Relaxed point defects in ZrSn3O8 (Pmmm)

Each is one defect in a periodic cell, named by the atoms that it adds and removes. Nearby atoms may have rearranged, and its site needn't be the most stable one. Unless it was free, the lattice is the bulk crystal's, which may come from another functional.

One interstitial Sn atom (O64Sn25Zr8, charge +4), loosely relaxed in r2SCAN:
97
Lattice="-6.7752 0 6.4269 -6.7752 0 -6.4269 0 -13.5575 0" pbc="T T T"
O -6.623 -12.219 -5.016
O -6.853 -8.068 -4.769
O -6.785 -5.491 -4.849
Sn -6.71 -3.489 -4.756
Sn -7.001 -10.061 -4.748
O -6.718 -1.428 -4.611
O -4.603 -13.485 -3.297
O -8.755 -13.436 -3.278
O -5.551 -10.217 -3.269
Zr -6.658 -13.459 -3.207
Sn -3.498 -10.166 -3.207
O -8.874 -6.728 -3.206
Sn -6.809 -6.732 -3.177
O -4.736 -6.734 -3.193
Sn -10.118 -3.481 -3.242
O -8.06 -3.465 -3.193
O -5.405 -3.483 -3.167
Sn -3.343 -3.481 -3.172
O -8.2 -10.306 -3.128
O -10.191 -8.799 -1.688
O -6.75 -1.301 -1.673
Zr -9.919 -0.155 -1.674
Zr -3.412 -13.533 -1.604
O -6.713 -12.211 -1.558
O -3.46 -11.437 -1.593
Sn -6.756 -10.151 -1.6
O -3.409 -8.839 -1.637
O -6.814 -8.109 -1.623
Sn -3.404 -6.771 -1.593
Sn -10.197 -6.733 -1.618
O -6.811 -5.469 -1.556
O -10.176 -4.71 -1.578
Sn -6.751 -3.406 -1.592
O -10.086 -2.133 -1.635
O -3.363 -2.069 -1.636
O -3.292 -4.708 -1.533
O -10.374 -11.445 -1.384
O -8.794 -13.515 0.005
Sn -11.918 -11.89 0.016
O -8.043 -10.168 0.006
O -1.399 -10.155 0.009
O -5.48 -10.106 0.007
Sn -3.46 -10.084 0.007
O -12.328 -9.953 0.004
Sn -9.967 -9.79 0.005
O -8.898 -6.919 0.008
O -11.507 -6.85 0.006
Sn -6.799 -6.811 0.007
O -4.724 -6.813 0.007
O -2.088 -6.85 0.006
Sn -0.032 -6.82 0.007
Sn -10.13 -3.423 0.006
O -12.214 -3.272 0.006
O -8.07 -3.314 0.006
O -5.434 -3.316 0.007
Sn -3.354 -3.347 0.007
O -1.207 -3.024 0.006
Zr -0.214 -0.7 0
O -11.475 -0.246 0.009
Zr -6.709 -0.064 0.007
O -4.668 -0.01 0.009
O -2.058 -0.021 0.006
O -10.37 -11.446 1.401
O -3.29 -4.709 1.546
Zr -3.407 -13.534 1.618
O -6.718 -12.21 1.569
O -3.456 -11.436 1.609
Sn -6.757 -10.151 1.612
O -6.813 -8.11 1.64
Sn -3.403 -6.772 1.606
Sn -10.199 -6.734 1.632
O -6.812 -5.47 1.57
O -10.18 -4.71 1.591
Sn -6.751 -3.405 1.605
O -10.082 -2.134 1.648
O -3.365 -2.069 1.65
O -10.188 -8.802 1.701
O -3.413 -8.841 1.655
O -6.75 -1.301 1.689
Zr -9.913 -0.156 1.689
O -8.197 -10.309 3.146
Zr -6.657 -13.455 3.216
Sn -3.499 -10.168 3.227
O -8.875 -6.73 3.219
Sn -6.81 -6.732 3.192
O -4.736 -6.731 3.207
O -8.061 -3.468 3.206
O -5.405 -3.489 3.18
O -4.605 -13.478 3.306
O -8.754 -13.435 3.298
O -5.556 -10.232 3.287
O -6.716 -1.433 4.614
Sn -7.002 -10.061 4.769
O -6.853 -8.069 4.782
Sn -6.711 -3.491 4.768
O -6.789 -5.491 4.864
O -6.626 -12.243 5.049

One interstitial Sn atom (O64Sn25Zr8, charge +2), loosely relaxed in r2SCAN:
97
Lattice="-6.7752 0 6.4269 -6.7752 0 -6.4269 0 -13.5575 0" pbc="T T T"
O -6.627 -8.098 -4.982
O -6.777 -1.325 -4.866
O -6.894 -12.251 -4.752
Sn -6.724 -3.335 -4.783
Sn -7.002 -10.254 -4.739
O -6.748 -5.388 -4.673
O -5.533 -10.128 -3.269
O -8.748 -6.907 -3.286
O -4.627 -6.815 -3.275
Sn -3.484 -10.114 -3.21
Sn -6.681 -6.824 -3.205
Sn -10.119 -3.379 -3.233
O -8.057 -3.322 -3.197
O -5.413 -3.34 -3.182
O -8.878 -0.076 -3.198
Zr -6.814 -0.08 -3.172
O -4.736 -0.036 -3.207
O -8.197 -10.025 -3.114
O -10.168 -11.512 -1.708
Sn -9.941 -6.684 -1.662
O -6.803 -12.206 -1.649
O -3.403 -11.447 -1.63
Sn -6.743 -10.152 -1.609
O -3.461 -8.838 -1.6
O -6.705 -8.099 -1.592
Sn -3.426 -6.79 -1.612
O -6.759 -5.483 -1.628
O -10.066 -4.689 -1.641
O -3.342 -4.745 -1.623
Sn -6.749 -3.416 -1.588
O -10.172 -2.124 -1.576
O -3.341 -2.111 -1.555
Zr -10.213 -0.085 -1.618
Zr -3.419 -0.004 -1.595
O -6.791 -1.346 -1.536
O -10.361 -8.838 -1.399
O -11.505 -13.487 0.012
Zr -6.8 -13.508 0.007
O -4.728 -13.516 0.013
O -2.097 -13.52 0
Zr -0.03 -13.507 0.008
O -8.892 -13.425 0.001
Sn -9.954 -10.535 0.005
O -12.303 -10.377 0.009
O -5.47 -10.213 0.008
Sn -3.447 -10.165 0.004
O -1.394 -10.157 0.005
O -8.027 -10.147 0.005
Sn -11.911 -8.429 0.013
O -8.763 -6.804 0.007
Sn -6.713 -6.757 0.005
O -4.694 -6.75 0.007
O -2.148 -6.814 0.006
O -11.395 -6.525 0.008
Sn -0.264 -6.261 0.003
O -1.25 -3.612 0.006
O -12.2 -3.468 0.009
O -5.427 -3.455 0.009
Sn -3.356 -3.462 0.007
Sn -10.127 -3.444 0.007
O -8.07 -3.45 0.006
O -10.357 -8.835 1.419
O -6.806 -1.345 1.55
O -3.395 -11.447 1.641
Sn -6.746 -10.152 1.621
O -3.455 -8.839 1.61
O -6.709 -8.099 1.603
Sn -3.424 -6.79 1.625
O -6.761 -5.483 1.64
O -3.343 -4.745 1.638
Sn -6.753 -3.415 1.603
O -10.166 -2.124 1.59
O -3.331 -2.11 1.568
Zr -10.194 -0.084 1.629
Zr -3.4 -0.003 1.608
O -6.813 -12.205 1.664
O -10.155 -11.511 1.719
Sn -9.939 -6.684 1.676
O -10.061 -4.689 1.655
O -8.195 -10.025 3.131
Sn -3.485 -10.114 3.22
Sn -6.681 -6.823 3.216
Sn -10.119 -3.381 3.248
O -8.058 -3.32 3.216
O -5.413 -3.334 3.193
O -8.879 -0.073 3.222
Zr -6.814 -0.08 3.186
O -4.736 -0.036 3.206
O -5.535 -10.118 3.28
O -8.747 -6.905 3.302
O -4.628 -6.822 3.288
O -6.74 -5.385 4.682
O -6.878 -12.25 4.766
Sn -6.999 -10.254 4.753
Sn -6.72 -3.332 4.799
O -6.764 -1.323 4.881
O -6.626 -8.09 5.004

One interstitial Sn atom (O64Sn25Zr8, charge +3, atomic moments summing to 0.9 μB), loosely relaxed in r2SCAN:
97
Lattice="-6.7752 0 6.4269 -6.7752 0 -6.4269 0 -13.5575 0" pbc="T T T"
O -6.628 -8.085 -4.996
O -6.775 -1.328 -4.865
O -6.889 -12.242 -4.756
Sn -6.72 -3.338 -4.783
Sn -7.004 -10.253 -4.742
O -6.742 -5.402 -4.678
O -5.538 -10.107 -3.278
O -8.75 -6.909 -3.283
O -4.627 -6.824 -3.282
Sn -3.487 -10.113 -3.209
Sn -6.681 -6.825 -3.205
Sn -10.116 -3.385 -3.233
O -5.412 -3.351 -3.183
O -8.054 -3.336 -3.2
O -8.878 -0.069 -3.199
Zr -6.813 -0.078 -3.173
O -4.735 -0.03 -3.205
O -8.196 -10.013 -3.122
O -6.806 -12.196 -1.65
O -10.168 -11.498 -1.703
Sn -9.942 -6.684 -1.662
O -3.403 -11.438 -1.63
Sn -6.744 -10.15 -1.611
O -3.462 -8.836 -1.603
O -6.707 -8.097 -1.595
Sn -3.431 -6.791 -1.614
O -6.759 -5.491 -1.63
O -3.341 -4.754 -1.624
O -10.065 -4.696 -1.638
Sn -6.748 -3.417 -1.588
O -10.169 -2.129 -1.577
O -3.334 -2.119 -1.554
Zr -10.208 -0.087 -1.618
Zr -3.414 -0.008 -1.595
O -6.793 -1.346 -1.538
O -10.36 -8.83 -1.397
O -11.503 -13.482 0.01
Zr -6.799 -13.509 0.007
O -4.727 -13.512 0.011
O -2.097 -13.515 0.003
Zr -0.029 -13.511 0.007
O -8.892 -13.414 0.004
Sn -9.947 -10.532 0.005
O -12.305 -10.367 0.007
O -5.473 -10.2 0.007
Sn -3.45 -10.161 0.005
O -8.026 -10.132 0.006
O -1.391 -10.141 0.005
Sn -11.909 -8.429 0.01
O -8.77 -6.808 0.006
Sn -6.714 -6.757 0.005
O -4.694 -6.757 0.007
O -2.152 -6.824 0.006
O -11.402 -6.529 0.007
Sn -0.282 -6.255 0.005
O -1.243 -3.639 0.007
O -12.2 -3.478 0.009
O -8.067 -3.457 0.006
O -5.427 -3.464 0.008
Sn -3.356 -3.469 0.007
Sn -10.124 -3.445 0.007
O -10.358 -8.829 1.412
O -3.397 -11.438 1.641
Sn -6.744 -10.15 1.623
O -3.457 -8.836 1.614
O -6.709 -8.096 1.607
Sn -3.43 -6.791 1.627
O -6.761 -5.491 1.642
O -3.342 -4.754 1.639
Sn -6.751 -3.418 1.603
O -10.164 -2.129 1.591
O -3.329 -2.119 1.568
O -6.801 -1.346 1.552
Zr -10.198 -0.086 1.631
Zr -3.403 -0.007 1.609
O -6.811 -12.196 1.665
O -10.162 -11.497 1.714
Sn -9.941 -6.684 1.676
O -10.063 -4.696 1.651
O -8.195 -10.013 3.136
Sn -3.487 -10.112 3.22
Sn -6.681 -6.825 3.217
Sn -10.117 -3.387 3.247
O -8.054 -3.335 3.217
O -5.412 -3.349 3.196
O -8.878 -0.066 3.219
Zr -6.813 -0.078 3.187
O -4.735 -0.029 3.211
O -5.538 -10.103 3.289
O -8.749 -6.908 3.298
O -4.628 -6.827 3.294
O -6.738 -5.401 4.69
O -6.88 -12.241 4.769
Sn -7.002 -10.253 4.755
Sn -6.718 -3.337 4.799
O -6.767 -1.327 4.879
O -6.627 -8.082 5.013

O in place of one Zr atom (O65Sn24Zr7, charge -2), loosely relaxed in r2SCAN:
96
Lattice="-6.7752 0 6.4269 -6.7752 0 -6.4269 0 -13.5575 0" pbc="T T T"
Sn -6.768 -6.755 -6.41
Sn -6.802 -10.114 -4.786
O -6.767 -8.063 -4.817
O -6.773 -5.476 -4.8
Sn -6.759 -3.404 -4.827
O -6.818 -1.45 -4.713
O -6.8 -12.039 -4.489
Zr -6.773 -0.043 -3.378
Sn -10.183 -10.137 -3.188
Sn -3.419 -10.118 -3.209
O -8.134 -9.999 -3.16
O -5.459 -9.996 -3.179
O -8.842 -6.801 -3.205
Sn -6.766 -6.781 -3.191
O -4.694 -6.782 -3.206
O -8.076 -3.509 -3.186
O -5.415 -3.492 -3.201
Sn -10.126 -3.446 -3.222
O -8.846 -0.026 -3.164
O -4.673 -0.012 -3.241
Zr -3.418 -13.556 -1.7
O -6.71 -12.202 -1.566
O -10.158 -11.445 -1.599
O -3.437 -11.425 -1.617
Sn -6.786 -10.172 -1.6
O -10.234 -8.827 -1.584
O -3.37 -8.819 -1.589
O -6.768 -8.09 -1.584
Sn -10.16 -6.786 -1.6
Sn -3.379 -6.779 -1.601
O -6.759 -5.486 -1.584
O -10.136 -4.753 -1.604
O -3.362 -4.742 -1.604
Sn -6.743 -3.406 -1.611
O -10.171 -2.144 -1.622
O -3.345 -2.117 -1.611
O -6.696 -1.37 -1.591
Zr -10.256 -0.026 -1.57
O -0.542 -12.842 -0.294
O -1.939 -13.268 -0.155
Zr -6.733 -13.556 -0.045
O -11.424 -13.515 -0.007
O -12.267 -10.155 0.006
Sn -10.192 -10.156 0.009
O -8.113 -10.132 0.012
O -5.471 -10.127 0.024
Sn -3.415 -10.135 0.01
O -1.355 -10.061 0.026
O -11.477 -6.773 0.007
O -8.841 -6.81 0.004
Sn -6.766 -6.809 0.008
O -4.692 -6.786 0.007
O -2.062 -6.794 0.008
O -12.202 -3.514 0
O -5.42 -3.452 0.003
O -1.295 -3.487 -0.022
Sn -10.145 -3.44 -0.005
O -8.07 -3.438 -0.005
Sn -3.347 -3.424 -0.005
O -8.802 -0.035 -0.034
O -4.576 -0.048 0.02
Zr -10.208 -0.01 1.517
Zr -3.27 -13.535 1.64
O -6.774 -12.235 1.595
O -10.16 -11.434 1.625
O -3.367 -11.428 1.622
Sn -6.797 -10.198 1.622
O -10.177 -8.826 1.601
O -3.445 -8.828 1.629
O -6.76 -8.118 1.627
Sn -10.158 -6.784 1.61
Sn -3.38 -6.783 1.613
O -6.775 -5.504 1.592
O -10.129 -4.751 1.601
O -3.344 -4.743 1.593
Sn -6.751 -3.433 1.601
O -10.142 -2.138 1.6
O -3.316 -2.106 1.598
O -6.74 -1.386 1.582
O -4.67 -13.483 3.133
O -8.114 -10.124 3.232
O -8.838 -6.803 3.215
Sn -6.767 -6.78 3.207
O -4.699 -6.779 3.216
O -8.074 -3.513 3.189
O -5.409 -3.548 3.171
Sn -10.13 -3.44 3.208
Zr -6.776 -0.146 3.249
O -8.839 -0.031 3.191
O -5.498 -10.226 3.268
O -6.667 -1.494 4.587
O -7.083 -12.202 4.836
O -6.764 -8.063 4.829
O -6.769 -5.496 4.816
Sn -6.736 -3.441 4.813
Sn -6.825 -10.093 4.864

O in place of one Zr atom (O65Sn24Zr7, charge -4), loosely relaxed in r2SCAN:
96
Lattice="-6.7752 0 6.4269 -6.7752 0 -6.4269 0 -13.5575 0" pbc="T T T"
Sn -6.757 -10.142 -4.818
O -6.776 -8.069 -4.82
O -6.787 -5.488 -4.817
Sn -6.77 -3.412 -4.819
O -6.665 -12.072 -4.613
O -6.668 -1.481 -4.623
Zr -6.692 -0.001 -3.369
Sn -10.153 -10.113 -3.212
O -8.094 -10.029 -3.193
O -5.43 -9.976 -3.192
O -8.846 -6.781 -3.209
Sn -6.774 -6.779 -3.202
O -4.702 -6.777 -3.212
O -5.445 -3.587 -3.195
O -8.108 -3.513 -3.193
Sn -3.395 -3.445 -3.217
O -8.783 -0.006 -3.191
O -4.597 -13.554 -3.142
O -6.726 -12.191 -1.581
O -10.144 -11.414 -1.615
O -3.409 -11.395 -1.638
Sn -6.757 -10.178 -1.613
O -10.155 -8.807 -1.595
O -3.359 -8.802 -1.594
O -6.777 -8.08 -1.596
Sn -10.163 -6.78 -1.605
Sn -3.382 -6.779 -1.604
O -6.79 -5.477 -1.597
O -10.156 -4.752 -1.595
O -3.361 -4.756 -1.596
Sn -6.768 -3.379 -1.613
O -3.438 -2.164 -1.639
O -10.165 -2.145 -1.613
O -6.714 -1.368 -1.58
Zr -10.209 -0.001 -1.576
Zr -3.211 0 -1.587
O -11.373 -13.543 -0.001
O -4.608 -13.54 0
O -1.951 -12.839 0.003
Sn -3.369 -10.152 -0.001
Sn -10.154 -10.146 -0.001
O -8.083 -10.103 -0.001
O -5.439 -10.073 -0.001
O -1.307 -10.068 -0.001
O -12.21 -10.032 -0.001
O -11.484 -6.776 -0.001
O -8.849 -6.781 -0.001
Sn -6.776 -6.779 -0.001
O -4.703 -6.776 -0.001
O -2.064 -6.78 -0.001
Sn -0.002 -6.776 -0.001
O -12.223 -3.536 -0.001
O -5.451 -3.5 -0.001
O -1.321 -3.494 -0.002
Sn -10.169 -3.413 -0.001
O -8.096 -3.446 -0.001
Sn -3.383 -3.408 -0.001
O -1.988 -0.759 -0.005
O -8.792 -0.01 0
Zr -6.698 0.001 -0.001
O -6.726 -12.191 1.579
O -10.143 -11.414 1.613
O -3.411 -11.395 1.636
Sn -6.757 -10.179 1.612
O -10.154 -8.806 1.593
O -3.358 -8.802 1.592
O -6.777 -8.081 1.593
Sn -10.162 -6.779 1.603
Sn -3.382 -6.779 1.602
O -6.791 -5.477 1.595
O -10.154 -4.752 1.594
O -3.362 -4.756 1.594
Sn -6.768 -3.38 1.611
O -3.437 -2.164 1.637
O -10.166 -2.144 1.612
O -6.713 -1.368 1.578
Zr -10.21 0 1.574
Zr -3.21 -0.003 1.585
O -4.597 -13.554 3.139
Sn -10.153 -10.112 3.21
O -8.094 -10.029 3.192
O -5.43 -9.976 3.191
O -8.845 -6.783 3.207
Sn -6.774 -6.78 3.199
O -4.702 -6.778 3.21
O -5.445 -3.588 3.192
O -8.108 -3.511 3.192
Sn -3.394 -3.446 3.215
O -8.783 -0.009 3.192
Zr -6.69 -0.003 3.367
O -6.668 -12.073 4.609
O -6.663 -1.482 4.621
Sn -6.757 -10.142 4.817
O -6.776 -8.069 4.818
O -6.787 -5.488 4.814
Sn -6.769 -3.413 4.817

O in place of one Zr atom (O65Sn24Zr7, charge -1, atomic moments summing to 0.9 μB), loosely relaxed in r2SCAN:
96
Lattice="-6.7752 0 6.4269 -6.7752 0 -6.4269 0 -13.5575 0" pbc="T T T"
Sn -6.791 -10.08 -4.797
O -6.759 -8.05 -4.815
O -6.766 -5.47 -4.803
Sn -6.754 -3.408 -4.827
O -6.841 -12.058 -4.652
O -6.81 -1.444 -4.698
Zr -6.809 -0.047 -3.384
O -4.708 -13.535 -3.249
Sn -10.171 -10.144 -3.188
O -8.114 -10.052 -3.179
O -5.458 -10.079 -3.196
Sn -3.403 -10.134 -3.205
O -8.834 -6.798 -3.205
Sn -6.76 -6.764 -3.189
O -4.689 -6.78 -3.206
O -8.074 -3.494 -3.194
O -5.415 -3.48 -3.203
Sn -10.126 -3.448 -3.22
O -8.867 -0.002 -3.186
Zr -3.466 -13.553 -1.72
O -6.727 -12.208 -1.602
O -10.149 -11.446 -1.594
O -3.422 -11.437 -1.599
Sn -6.78 -10.169 -1.599
O -10.211 -8.83 -1.591
O -3.374 -8.825 -1.6
O -6.756 -8.097 -1.598
Sn -10.153 -6.783 -1.599
Sn -3.375 -6.777 -1.601
O -6.755 -5.483 -1.579
O -10.134 -4.747 -1.601
O -3.36 -4.735 -1.601
Sn -6.745 -3.402 -1.615
O -10.165 -2.135 -1.623
O -3.341 -2.099 -1.61
O -6.708 -1.353 -1.614
Zr -10.247 -0.024 -1.553
O -0.532 -12.983 -0.248
Zr -6.75 -13.549 -0.054
O -1.899 -13.299 -0.131
O -11.435 -13.512 -0.004
O -12.256 -10.144 0.002
Sn -10.174 -10.147 0.01
O -8.1 -10.138 0.012
O -5.467 -10.136 0.019
Sn -3.413 -10.123 0.01
O -1.344 -10.073 0.016
O -11.47 -6.781 0.007
O -8.833 -6.818 0.005
Sn -6.759 -6.817 0.006
O -4.686 -6.797 0.008
O -2.056 -6.8 0.007
Sn -13.535 -6.741 0.013
O -12.203 -3.486 -0.001
O -1.295 -3.463 -0.016
Sn -10.142 -3.434 -0.003
O -8.066 -3.42 -0.006
O -5.422 -3.427 -0.001
Sn -3.348 -3.418 -0.005
O -8.812 -0.029 -0.024
O -4.585 -0.026 0.009
Zr -10.221 -0.009 1.522
O -6.763 -12.238 1.587
O -10.153 -11.436 1.62
O -3.366 -11.438 1.611
Sn -6.787 -10.199 1.624
O -10.163 -8.832 1.614
O -3.432 -8.834 1.634
O -6.757 -8.124 1.635
Sn -10.152 -6.783 1.61
Sn -3.374 -6.781 1.614
O -6.765 -5.503 1.586
O -10.13 -4.746 1.599
O -3.347 -4.736 1.592
Sn -6.748 -3.434 1.6
O -10.141 -2.128 1.607
O -3.33 -2.094 1.599
O -6.741 -1.376 1.583
Zr -3.382 -13.542 1.687
O -8.859 -13.546 3.203
O -4.707 -13.474 3.176
O -8.831 -6.799 3.216
Sn -6.76 -6.768 3.204
O -4.692 -6.778 3.217
O -8.073 -3.507 3.186
O -5.411 -3.522 3.176
Sn -10.128 -3.441 3.209
Zr -6.813 -0.152 3.231
O -5.491 -10.254 3.277
O -8.093 -10.182 3.252
O -6.714 -1.477 4.594
O -6.759 -8.052 4.827
O -6.763 -5.484 4.815
Sn -6.739 -3.432 4.813
Sn -6.807 -10.068 4.865
O -7.063 -12.257 4.958

O in place of one Zr atom (O65Sn24Zr7, charge -3, atomic moments summing to 0.9 μB), loosely relaxed in r2SCAN:
96
Lattice="-6.7752 0 6.4269 -6.7752 0 -6.4269 0 -13.5575 0" pbc="T T T"
Sn -6.767 -10.139 -4.82
O -6.78 -8.071 -4.818
O -6.783 -5.487 -4.818
Sn -6.767 -3.419 -4.82
O -6.716 -12.089 -4.642
O -6.717 -1.469 -4.643
Zr -6.703 -0.001 -3.372
Sn -10.157 -10.114 -3.21
O -8.099 -10.05 -3.193
O -5.438 -10.013 -3.197
O -8.848 -6.78 -3.21
Sn -6.776 -6.779 -3.201
O -4.703 -6.779 -3.212
O -8.1 -3.506 -3.193
O -5.438 -3.547 -3.197
Sn -10.158 -3.445 -3.21
O -8.788 -0.002 -3.18
O -4.603 0.001 -3.16
Zr -3.252 0 -1.658
O -6.703 -12.198 -1.583
O -10.153 -11.421 -1.614
O -3.405 -11.413 -1.631
Sn -6.765 -10.177 -1.611
O -10.16 -8.811 -1.596
O -3.369 -8.809 -1.599
O -6.779 -8.084 -1.597
Sn -10.164 -6.779 -1.604
Sn -3.384 -6.779 -1.605
O -6.781 -5.475 -1.597
O -10.158 -4.748 -1.596
O -3.366 -4.749 -1.599
Sn -6.766 -3.382 -1.611
O -10.155 -2.137 -1.614
O -3.406 -2.146 -1.63
O -6.7 -1.36 -1.583
Zr -10.192 -0.001 -1.55
O -1.877 -12.859 -0.002
Sn -10.165 -10.143 -0.001
O -8.09 -10.123 -0.001
O -5.445 -10.084 -0.001
Sn -3.383 -10.139 -0.002
O -1.322 -10.082 -0.001
O -12.222 -10.05 -0.001
O -11.485 -6.779 -0.001
O -8.848 -6.78 -0.001
Sn -6.776 -6.779 -0.001
O -4.702 -6.778 -0.001
O -2.067 -6.78 -0.001
Sn -0.002 -6.779 -0.001
O -12.223 -3.511 -0.001
O -5.445 -3.477 -0.001
O -1.322 -3.475 -0.001
Sn -10.166 -3.416 -0.001
O -8.091 -3.434 -0.001
Sn -3.384 -3.419 -0.002
O -1.879 -0.701 -0.006
O -11.379 0.001 -0.002
O -8.773 -0.002 0.001
Zr -6.682 0 -0.001
O -4.542 0.001 0
Zr -10.195 0 1.549
O -6.703 -12.198 1.582
O -10.154 -11.421 1.612
O -3.404 -11.414 1.628
Sn -6.766 -10.177 1.61
O -10.16 -8.81 1.593
O -3.369 -8.81 1.597
O -6.778 -8.084 1.595
Sn -10.164 -6.779 1.603
Sn -3.384 -6.779 1.604
O -6.781 -5.474 1.595
O -10.157 -4.748 1.594
O -3.367 -4.748 1.597
Sn -6.766 -3.382 1.61
O -10.156 -2.137 1.612
O -3.404 -2.145 1.628
O -6.7 -1.36 1.582
Zr -3.254 -0.001 1.658
O -4.603 -13.556 3.16
Sn -10.158 -10.113 3.207
O -8.099 -10.049 3.191
O -5.438 -10.016 3.196
O -8.847 -6.78 3.208
Sn -6.776 -6.779 3.198
O -4.703 -6.778 3.211
O -8.1 -3.506 3.192
O -5.438 -3.544 3.196
Sn -10.159 -3.445 3.208
O -8.788 -0.002 3.178
Zr -6.703 -0.001 3.369
O -6.721 -12.089 4.641
O -6.719 -1.469 4.643
Sn -6.767 -10.139 4.819
O -6.78 -8.071 4.815
O -6.783 -5.487 4.815
Sn -6.768 -3.42 4.819

O in place of one Sn atom (O65Sn23Zr8, charge +2), loosely relaxed in r2SCAN:
96
Lattice="-6.7752 0 6.4269 -6.7752 0 -6.4269 0 -13.5575 0" pbc="T T T"
Sn -6.755 -6.823 -6.401
O -7.168 -10.69 -4.856
O -7.036 -11.934 -4.845
O -6.802 -8.089 -4.815
O -6.753 -5.449 -4.82
Sn -6.786 -3.404 -4.82
O -6.775 -1.282 -4.818
O -8.838 -13.539 -3.221
O -4.737 -13.486 -3.233
O -8.12 -10.229 -3.247
O -8.835 -6.763 -3.222
Sn -6.753 -6.817 -3.235
O -4.681 -6.8 -3.208
O -8.099 -3.375 -3.209
O -5.473 -3.374 -3.211
Sn -3.397 -3.412 -3.214
O -5.365 -10.187 -3.121
Zr -6.785 -0.145 -3.088
Sn -6.729 -10.163 -1.658
Zr -10.176 -13.548 -1.607
Zr -3.4 -13.547 -1.607
O -6.789 -12.238 -1.627
O -10.122 -11.445 -1.629
O -3.342 -11.447 -1.579
O -10.09 -8.829 -1.641
O -3.301 -8.83 -1.564
O -6.78 -8.108 -1.613
Sn -10.147 -6.773 -1.609
Sn -3.369 -6.775 -1.601
O -6.768 -5.507 -1.626
O -10.167 -4.72 -1.603
O -3.391 -4.721 -1.608
Sn -6.784 -3.47 -1.601
O -10.181 -2.094 -1.607
O -3.407 -2.094 -1.607
O -6.776 -1.38 -1.57
O -12.143 -10.187 -0.092
O -11.513 -13.488 0.018
Zr -6.786 -13.528 0.028
O -4.713 -13.544 -0.005
O -2.064 -13.55 0.007
O -8.069 -10.161 -0.036
O -5.476 -10.173 0.008
O -1.334 -10.229 0.046
Sn -10.132 -10.124 -0.001
Sn -3.442 -10.139 0.025
O -11.458 -6.801 -0.001
O -8.832 -6.767 -0.004
Sn -6.764 -6.793 -0.002
O -4.698 -6.782 -0.006
O -2.059 -6.763 0.013
O -12.248 -3.371 -0.002
Sn -10.172 -3.41 0.002
O -8.099 -3.412 -0.001
O -5.471 -3.419 -0.002
Sn -3.403 -3.419 0
O -1.323 -3.372 -0.004
O -8.858 -0.009 -0.008
Zr -10.165 -13.538 1.607
O -6.8 -12.202 1.605
O -3.406 -11.465 1.605
O -10.092 -11.442 1.609
Sn -6.791 -10.132 1.606
O -10.09 -8.822 1.609
O -3.419 -8.827 1.607
O -6.773 -8.09 1.608
Sn -10.146 -6.773 1.608
Sn -3.387 -6.777 1.609
O -6.773 -5.479 1.608
O -10.179 -4.72 1.607
O -3.388 -4.724 1.607
Sn -6.781 -3.411 1.607
O -10.178 -2.093 1.608
O -3.403 -2.106 1.608
O -6.775 -1.336 1.606
Zr -3.406 -0.011 1.606
Zr -6.786 -13.526 3.183
O -4.713 -13.544 3.217
O -5.471 -10.177 3.203
Sn -10.131 -10.123 3.221
Sn -3.434 -10.138 3.191
O -8.832 -6.767 3.219
Sn -6.765 -6.793 3.22
O -4.699 -6.782 3.222
O -8.099 -3.416 3.215
O -5.471 -3.424 3.216
Sn -3.404 -3.421 3.215
O -8.858 -0.009 3.221
O -8.067 -10.164 3.251
O -6.793 -12.241 4.843
O -6.782 -8.112 4.829
O -6.767 -5.509 4.844
Sn -6.783 -3.473 4.814
O -6.773 -1.384 4.774
Sn -6.722 -10.166 4.863
Zr -6.786 -0.157 6.299
